Relaxed surfaces of Ni12In4N3 (Im-3m)

Miller indices refer to the conventional cell with roughly a = 7.6 Å. A slab's termination, or an adsorbate's site, needn't be the most stable one. Unless it was free, the lattice is the bulk crystal's, which may come from another functional.

A (100) slab (8 In, 6 N and 24 Ni atoms), relaxed in r2SCAN with the first 19 atoms held:
38
Lattice="7.6119 0 0 0 7.6119 0 0 0 20.0531" pbc="T T F"
N 3.806 0 5.873
N 0 3.806 5.873
N 3.806 3.806 5.914
Ni 1.952 0 6.048
Ni 5.66 0 6.048
Ni 3.806 1.909 5.985
Ni 0 1.952 6.048
Ni 1.909 3.806 5.985
Ni 5.703 3.806 5.985
Ni 0 5.66 6.048
Ni 3.806 5.703 5.985
Ni 0 0 7.819
Ni 3.806 0 7.823
In 1.903 1.903 7.823
In 5.709 1.903 7.823
Ni 0 3.806 7.823
Ni 3.806 3.806 7.827
In 1.903 5.709 7.823
In 5.709 5.709 7.823
N 0 0 9.728
Ni 1.903 0 9.733
N 3.806 0 9.719
Ni 5.709 0 9.733
Ni 0 1.903 9.733
Ni 3.806 1.903 9.716
N 0 3.806 9.719
Ni 1.903 3.806 9.716
Ni 5.709 3.806 9.716
Ni 0 5.709 9.733
Ni 3.806 5.709 9.716
Ni 3.806 3.806 11.274
Ni 3.806 0 11.539
Ni 0 3.806 11.539
Ni 0 0 11.553
In 1.936 1.936 11.84
In 5.675 1.936 11.84
In 1.936 5.675 11.84
In 5.675 5.675 11.84

A (100) slab (8 In, 6 N and 24 Ni atoms), relaxed in r2SCAN with the first 19 atoms held:
38
Lattice="7.6119 0 0 0 7.6119 0 0 0 20.0531" pbc="T T F"
In 1.934 1.934 5.709
In 5.678 1.934 5.709
In 1.934 5.678 5.709
In 5.678 5.678 5.709
Ni 0 0 6.002
Ni 3.806 0 6.009
Ni 0 3.806 6.009
Ni 3.806 3.806 6.268
N 0 0 7.827
Ni 1.903 0 7.827
N 3.806 0 7.827
Ni 5.709 0 7.827
Ni 0 1.903 7.827
Ni 3.806 1.907 7.827
N 0 3.806 7.827
Ni 1.907 3.806 7.827
Ni 5.705 3.806 7.827
Ni 0 5.709 7.827
Ni 3.806 5.705 7.827
Ni 3.806 0 9.71
In 1.908 1.908 9.734
In 5.704 1.908 9.734
Ni 0 3.806 9.71
Ni 3.806 3.806 9.692
In 1.908 5.704 9.734
In 5.704 5.704 9.734
Ni 0 0 9.761
Ni 1.956 0 11.498
Ni 5.656 0 11.498
Ni 0 1.956 11.498
Ni 0 5.656 11.498
Ni 3.806 1.91 11.563
Ni 1.91 3.806 11.563
N 3.806 3.806 11.623
Ni 5.702 3.806 11.563
Ni 3.806 5.702 11.563
N 3.806 0 11.675
N 0 3.806 11.675

A (100) slab with N added as an adsorbate (8 In, 7 N and 24 Ni atoms), relaxed in r2SCAN with the first 19 atoms held:
39
Lattice="7.6119 0 0 0 7.6119 0 0 0 20.0531" pbc="T T F"
In 1.934 1.934 5.709
In 5.678 1.934 5.709
In 1.934 5.678 5.709
In 5.678 5.678 5.709
Ni 0 0 6.002
Ni 3.806 0 6.009
Ni 0 3.806 6.009
Ni 3.806 3.806 6.268
N 0 0 7.827
Ni 1.903 0 7.827
N 3.806 0 7.827
Ni 5.709 0 7.827
Ni 0 1.903 7.827
Ni 3.806 1.907 7.827
N 0 3.806 7.827
Ni 1.907 3.806 7.827
Ni 5.705 3.806 7.827
Ni 0 5.709 7.827
Ni 3.806 5.705 7.827
Ni 0 0 9.75
Ni 3.805 0 9.735
In 1.921 1.921 9.731
In 5.691 1.921 9.731
Ni 0 3.806 9.735
Ni 3.806 3.806 9.699
In 1.921 5.691 9.731
In 5.691 5.691 9.731
Ni 1.904 0 11.58
Ni 5.708 0 11.581
Ni 0 1.904 11.581
Ni 3.806 1.905 11.566
Ni 1.904 3.806 11.566
N 3.805 3.806 11.616
Ni 5.707 3.806 11.566
Ni 0 5.708 11.581
Ni 3.806 5.707 11.566
N 0 0 11.673
N 3.806 0 11.677
N 0 3.806 11.677

A (100) slab with O added as an adsorbate (8 In, 6 N, 24 Ni and 1 O atoms), relaxed in r2SCAN with the first 19 atoms held:
39
Lattice="7.6119 0 0 0 7.6119 0 0 0 20.0531" pbc="T T F"
In 1.934 1.934 5.709
In 5.678 1.934 5.709
In 1.934 5.678 5.709
In 5.678 5.678 5.709
Ni 0 0 6.002
Ni 3.806 0 6.009
Ni 0 3.806 6.009
Ni 3.806 3.806 6.268
N 0 0 7.827
Ni 1.903 0 7.827
N 3.806 0 7.827
Ni 5.709 0 7.827
Ni 0 1.903 7.827
Ni 3.806 1.907 7.827
N 0 3.806 7.827
Ni 1.907 3.806 7.827
Ni 5.705 3.806 7.827
Ni 0 5.709 7.827
Ni 3.806 5.705 7.827
Ni 0 0 9.717
Ni 3.805 0.001 9.721
In 1.917 1.918 9.733
In 5.694 1.917 9.733
Ni 0 3.806 9.721
Ni 3.805 3.806 9.687
In 1.917 5.695 9.733
In 5.694 5.695 9.733
Ni 1.967 0 11.59
Ni 5.645 0 11.59
Ni 3.806 1.915 11.556
Ni -0.001 1.967 11.589
Ni 1.914 3.807 11.556
N 3.805 3.806 11.616
Ni 5.697 3.807 11.556
Ni 0 5.646 11.59
Ni 3.805 5.698 11.556
O 0 0.001 11.723
N 3.806 0.001 11.67
N -0.001 3.807 11.67

A (100) slab (8 In, 6 N and 24 Ni atoms), relaxed in HSE06+D4 with the first 19 atoms held:
38
Lattice="7.6119 0 0 0 7.6119 0 0 0 20.0531" pbc="T T F"
In 1.934 1.934 5.709
In 5.678 1.934 5.709
In 1.934 5.678 5.709
In 5.678 5.678 5.709
Ni 0 0 6.002
Ni 3.806 0 6.009
Ni 0 3.806 6.009
Ni 3.806 3.806 6.268
N 0 0 7.827
Ni 1.903 0 7.827
N 3.806 0 7.827
Ni 5.709 0 7.827
Ni 0 1.903 7.827
Ni 3.806 1.907 7.827
N 0 3.806 7.827
Ni 1.907 3.806 7.827
Ni 5.705 3.806 7.827
Ni 0 5.709 7.827
Ni 3.806 5.705 7.827
Ni 3.806 3.806 9.621
Ni 0 0 9.698
Ni 3.806 0 9.68
In 1.891 1.891 9.724
In 5.721 1.891 9.724
Ni 0 3.806 9.68
In 1.891 5.721 9.724
In 5.721 5.721 9.724
Ni 1.966 0 11.501
Ni 5.646 0 11.501
Ni 3.806 1.914 11.505
Ni 0 1.966 11.501
Ni 1.914 3.806 11.505
N 3.806 3.806 11.463
Ni 5.698 3.806 11.505
Ni 0 5.646 11.501
Ni 3.806 5.698 11.505
N 3.806 0 11.575
N 0 3.806 11.575

A (100) slab with N added as an adsorbate (8 In, 7 N and 24 Ni atoms), relaxed in HSE06+D4 with the first 19 atoms held:
39
Lattice="7.6119 0 0 0 7.6119 0 0 0 20.0531" pbc="T T F"
In 1.934 1.934 5.709
In 5.678 1.934 5.709
In 1.934 5.678 5.709
In 5.678 5.678 5.709
Ni 0 0 6.002
Ni 3.806 0 6.009
Ni 0 3.806 6.009
Ni 3.806 3.806 6.268
N 0 0 7.827
Ni 1.903 0 7.827
N 3.806 0 7.827
Ni 5.709 0 7.827
Ni 0 1.903 7.827
Ni 3.806 1.907 7.827
N 0 3.806 7.827
Ni 1.907 3.806 7.827
Ni 5.705 3.806 7.827
Ni 0 5.709 7.827
Ni 3.806 5.705 7.827
Ni 3.805 0 9.678
In 1.909 1.909 9.732
In 5.703 1.909 9.732
Ni 0 3.806 9.678
Ni 3.806 3.806 9.652
In 1.909 5.703 9.732
In 5.703 5.703 9.732
Ni 0 0 9.763
Ni 3.806 1.909 11.536
Ni 1.908 3.806 11.536
N 3.805 3.806 11.474
Ni 5.703 3.806 11.535
Ni 3.806 5.703 11.536
N 0 0 11.602
Ni 1.902 0 11.595
N 3.806 0 11.58
Ni 5.709 0 11.595
Ni 0 1.902 11.595
N 0 3.806 11.579
Ni 0 5.71 11.595

A (100) slab with O added as an adsorbate (8 In, 6 N, 24 Ni and 1 O atoms), relaxed in HSE06+D4 with the first 19 atoms held:
39
Lattice="7.6119 0 0 0 7.6119 0 0 0 20.0531" pbc="T T F"
In 1.934 1.934 5.709
In 5.678 1.934 5.709
In 1.934 5.678 5.709
In 5.678 5.678 5.709
Ni 0 0 6.002
Ni 3.806 0 6.009
Ni 0 3.806 6.009
Ni 3.806 3.806 6.268
N 0 0 7.827
Ni 1.903 0 7.827
N 3.806 0 7.827
Ni 5.709 0 7.827
Ni 0 1.903 7.827
Ni 3.806 1.907 7.827
N 0 3.806 7.827
Ni 1.907 3.806 7.827
Ni 5.705 3.806 7.827
Ni 0 5.709 7.827
Ni 3.806 5.705 7.827
Ni 3.805 3.806 9.619
Ni 0 0 9.675
Ni 3.805 0.001 9.674
In 1.895 1.896 9.733
In 5.716 1.895 9.732
Ni 0 3.806 9.674
In 1.895 5.717 9.733
In 5.716 5.717 9.732
Ni 3.806 1.92 11.492
Ni 1.918 3.807 11.492
N 3.805 3.806 11.452
Ni 5.692 3.807 11.492
Ni 3.805 5.693 11.492
O 0 0.001 11.63
Ni 1.954 0 11.644
N 3.806 0.001 11.564
Ni 5.658 0 11.644
Ni -0.001 1.955 11.644
N -0.001 3.807 11.564
Ni 0 5.659 11.644
